Relaxed surfaces of Zr2Ir6B (Fm-3m)

Miller indices refer to the conventional cell with roughly a = 8.1 Å. A slab's termination, or an adsorbate's site, needn't be the most stable one. Unless it was free, the lattice is the bulk crystal's, which may come from another functional.

A (111) slab (2 B, 12 Ir and 4 Zr atoms), relaxed in RPBE:
18
Lattice="5.7652 0 0 -2.8826 4.9928 0 0 0 22.1368" pbc="T T F"
Zr 0 0 7.559
Ir 2.883 0.117 7.601
Ir 1.543 2.438 7.601
Ir 4.222 2.438 7.601
B 0 3.329 8.674
Ir 0 1.601 9.936
Zr 2.883 1.664 9.852
Ir -1.496 4.192 9.936
Ir 1.496 4.192 9.936
Ir 1.386 0.8 12.201
Ir 4.379 0.8 12.201
Ir 2.883 3.392 12.201
Zr 0 3.329 12.284
B 2.883 1.664 13.463
Ir -1.34 2.555 14.536
Ir 1.34 2.555 14.536
Ir 0 4.876 14.536
Zr 0 0 14.577

A (111) slab with CO added as an adsorbate (2 B, 1 C, 12 Ir, 1 O and 4 Zr atoms), relaxed in RPBE with the first 9 atoms held:
20
Lattice="5.7652 0 0 -2.8826 4.9928 0 0 0 22.1368" pbc="T T F"
Zr 0 0 6.309
Ir 2.883 0.117 6.351
Ir 1.543 2.438 6.351
Ir 4.222 2.438 6.351
B 0 3.329 7.424
Zr 2.883 1.664 8.602
Ir 0 1.601 8.686
Ir -1.496 4.192 8.686
Ir 1.496 4.192 8.686
Ir 4.373 0.803 10.948
Ir 1.374 0.824 10.982
Zr -0.028 3.344 11.016
Ir 2.856 3.39 10.982
B 2.905 1.65 12.211
Zr 5.762 0 13.312
Ir -1.341 2.57 13.281
Ir -0.016 4.868 13.281
Ir 1.438 2.497 13.522
C 1.343 2.552 15.378
O 1.313 2.568 16.542

A (111) slab with CO added as an adsorbate (2 B, 1 C, 12 Ir, 1 O and 4 Zr atoms), relaxed in RPBE with the first 9 atoms held:
20
Lattice="5.7652 0 0 -2.8826 4.9928 0 0 0 22.1368" pbc="T T F"
Zr 0 0 6.309
Ir 2.883 0.117 6.351
Ir 1.543 2.438 6.351
Ir 4.222 2.438 6.351
B 0 3.329 7.424
Zr 2.883 1.664 8.602
Ir 0 1.601 8.686
Ir -1.496 4.192 8.686
Ir 1.496 4.192 8.686
Ir 1.384 0.799 10.966
Ir 4.381 0.799 10.966
Zr 0 3.334 11.042
Ir 2.883 3.383 10.965
B 2.883 1.661 12.207
Ir 0 4.899 13.286
Zr 2.883 4.932 13.31
Ir -1.346 2.545 13.356
Ir 1.346 2.545 13.355
C -0.001 2.338 14.902
O 0 2.097 16.071
